Relaxed crystal structures

BaAg6As2 (P4/mmm), relaxed in r2SCAN:
{"group": "P4/mmm", "cell": {"a": 4.406, "c": 9.737}, "sites": [["Ba", "1a", 0, 0, 0], ["Ag", "1b", 0, 0, 0.5], ["Ag", "1d", 0.5, 0.5, 0.5], ["Ag", "4i", 0, 0.5, 0.3102], ["As", "2h", 0.5, 0.5, 0.1553]]}

BaAu2Al2 (I4/mmm), relaxed in r2SCAN:
{"group": "I4/mmm", "cell": {"a": 4.47, "c": 11.741}, "sites": [["Ba", "2a", 0, 0, 0], ["Al", "4d", 0, 0.5, 0.25], ["Au", "4e", 0, 0, 0.3612]]}

BaCa3Hg4 (P4/mmm), relaxed in r2SCAN:
{"group": "P4/mmm", "cell": {"a": 3.853, "c": 15.43}, "sites": [["Ba", "1a", 0, 0, 0], ["Ca", "2g", 0, 0, 0.2626], ["Ca", "1b", 0, 0, 0.5], ["Hg", "2h", 0.5, 0.5, 0.1496], ["Hg", "2h", 0.5, 0.5, 0.3816]]}

BaMg3Hg2 (P6/mmm), relaxed in PBEsol:
{"group": "P6/mmm", "cell": {"a": 6.237, "c": 4.669}, "sites": [["Ba", "1a", 0, 0, 0], ["Hg", "2c", "1/3", "2/3", 0], ["Mg", "3g", 0.5, 0, 0.5]]}

BaAuGa (P-6m2), relaxed in r2SCAN:
{"group": "P-6m2", "cell": {"a": 4.61, "c": 4.613}, "sites": [["Ba", "1a", 0, 0, 0], ["Au", "1d", "1/3", "2/3", 0.5], ["Ga", "1f", "2/3", "1/3", 0.5]]}

BaMg2Ag4Ge2 (P4/mmm), relaxed in PBEsol:
{"group": "P4/mmm", "cell": {"a": 4.62, "c": 8.537}, "sites": [["Ba", "1a", 0, 0, 0], ["Mg", "1b", 0, 0, 0.5], ["Mg", "1d", 0.5, 0.5, 0.5], ["Ag", "4i", 0, 0.5, 0.3077], ["Ge", "2h", 0.5, 0.5, 0.1516]]}

BaMg2Cu4Ge2 (P4/mmm), relaxed in PBEsol:
{"group": "P4/mmm", "cell": {"a": 4.344, "c": 8.406}, "sites": [["Ba", "1a", 0, 0, 0], ["Mg", "1b", 0, 0, 0.5], ["Mg", "1d", 0.5, 0.5, 0.5], ["Cu", "4i", 0, 0.5, 0.3037], ["Ge", "2h", 0.5, 0.5, 0.1673]]}

MgCu (Pm-3m), no spin, relaxed in r2SCAN:
{"group": "Pm-3m", "cell": {"a": 3.119}, "sites": [["Mg", "1a", 0, 0, 0], ["Cu", "1b", 0.5, 0.5, 0.5]]}

BaMg2Ag4Si2 (P4/mmm), relaxed in r2SCAN:
{"group": "P4/mmm", "cell": {"a": 4.635, "c": 8.404}, "sites": [["Ba", "1a", 0, 0, 0], ["Mg", "1b", 0, 0, 0.5], ["Mg", "1d", 0.5, 0.5, 0.5], ["Ag", "4i", 0, 0.5, 0.3024], ["Si", "2h", 0.5, 0.5, 0.1468]]}

BaMg2Au4Si2 (P4/mmm), relaxed in PBEsol:
{"group": "P4/mmm", "cell": {"a": 4.56, "c": 8.322}, "sites": [["Ba", "1a", 0, 0, 0], ["Mg", "1b", 0, 0, 0.5], ["Mg", "1d", 0.5, 0.5, 0.5], ["Au", "4i", 0, 0.5, 0.2979], ["Si", "2h", 0.5, 0.5, 0.1519]]}
